Relaxed structures: I4/mmm ZrAl3(001) on R32 Ni3S2(10-11)

1 cell of ZrAl3(001) on 1 of Ni3S2(10-11), with [100] along [1-10-1]; the film is strained by +1.2% and +0.2% in the plane and −0.3% along its normal. The learned potential PET-MAD placed the film on the substrate, for up to three pairs of terminations. DFT then relaxed up to 6 Å on each side of the interface, with the rest of the substrate held and the rest of the film rigid, and the same atoms of each slab alone.

The interface (12 Al, 9 Ni, 6 S and 4 Zr atoms), relaxed in r2SCAN+rVV10:
31
Lattice="4.0214 0 0 0.039 4.0212 0 0 0 40.32" pbc="T T F"
S 1.015 1.051 6.709
Ni 3.016 0.219 6.842
Ni 1.098 3.072 7.702
S 3.122 3.098 8.733
Ni 0.121 1.109 8.8
Ni 3.055 0.044 10.732
S 1.067 1.042 10.777
Ni 1.094 3.034 11.756
S 3.097 3.049 12.732
Ni 0.049 1.046 12.778
Ni 3.018 0.009 14.747
S 1.006 0.966 14.791
Ni 1.078 2.953 15.828
S 3.075 2.909 16.623
Ni 0.036 0.954 16.954
Al 1.919 0.959 18.785
Zr 3.994 2.978 18.912
Al 3.972 0.964 20.949
Al 1.969 2.974 20.921
Zr 3.976 2.973 22.956
Al 1.944 0.962 23.084
Al 3.956 0.964 25.205
Al 1.963 2.97 25.204
Al 3.974 2.972 27.336
Zr 1.944 0.961 27.454
Al 3.952 0.96 29.461
Al 1.956 2.972 29.462
Zr 1.941 0.961 31.486
Al 3.969 2.972 31.587
Al 3.95 0.96 33.675
Al 1.963 2.971 33.674

The strained slab of I4/mmm ZrAl3(001) alone (12 Al and 4 Zr atoms), relaxed in r2SCAN+rVV10:
16
Lattice="4.0214 0 0 0.039 4.0212 0 0 0 28" pbc="T T F"
Al 1.988 0.941 6.562
Zr 4.019 2.952 6.692
Al 3.999 0.941 8.657
Al 2.008 2.952 8.657
Zr 4.019 2.952 10.696
Al 1.989 0.941 10.791
Al 4.001 0.944 12.96
Al 2.007 2.95 12.959
Al 4.019 2.952 15.091
Zr 1.989 0.941 15.21
Al 3.996 0.939 17.217
Al 2 2.951 17.217
Zr 1.985 0.94 19.242
Al 4.013 2.951 19.343
Al 3.994 0.94 21.43
Al 2.007 2.951 21.429

The interface (12 Al, 9 Ni, 6 S and 4 Zr atoms), relaxed in r2SCAN+rVV10:
31
Lattice="4.0214 0 0 0.039 4.0212 0 0 0 40.32" pbc="T T F"
S 1.015 1.051 6.696
Ni 3.016 0.219 6.829
Ni 1.098 3.072 7.689
S 3.122 3.098 8.72
Ni 0.121 1.109 8.787
Ni 3.055 0.044 10.719
S 1.067 1.042 10.764
Ni 1.094 3.034 11.743
S 3.098 3.053 12.713
Ni 0.055 1.048 12.761
Ni 3.021 0.017 14.734
S 1.025 0.98 14.747
Ni 1.035 2.983 15.753
S 3.047 2.885 16.595
Ni 3.811 0.875 17.267
Al 1.83 0.874 18.821
Al 3.96 2.892 18.868
Al 3.904 0.883 20.961
Zr 1.915 2.893 21.027
Al 1.9 0.885 23.08
Al 3.935 2.896 23.081
Zr 1.927 2.897 25.117
Al 3.918 0.886 25.235
Al 1.909 0.889 27.367
Al 3.937 2.894 27.366
Al 1.93 2.896 29.449
Zr 3.922 0.884 29.618
Al 1.908 0.887 31.629
Al 3.939 2.896 31.629
Zr 3.917 0.884 33.577
Al 1.924 2.898 33.762

The strained slab of I4/mmm ZrAl3(001) alone (12 Al and 4 Zr atoms), relaxed in r2SCAN+rVV10:
16
Lattice="4.0214 0 0 0.039 4.0212 0 0 0 28" pbc="T T F"
Al 1.937 0.896 6.576
Al 3.967 2.907 6.576
Al 3.948 0.896 8.666
Zr 1.957 2.907 8.715
Al 1.937 0.896 10.78
Al 3.967 2.907 10.78
Zr 1.958 2.907 12.788
Al 3.949 0.896 12.906
Al 1.939 0.898 15.038
Al 3.967 2.904 15.037
Al 1.96 2.905 17.12
Zr 3.952 0.894 17.289
Al 1.939 0.896 19.301
Al 3.969 2.906 19.301
Zr 3.947 0.894 21.248
Al 1.955 2.907 21.433
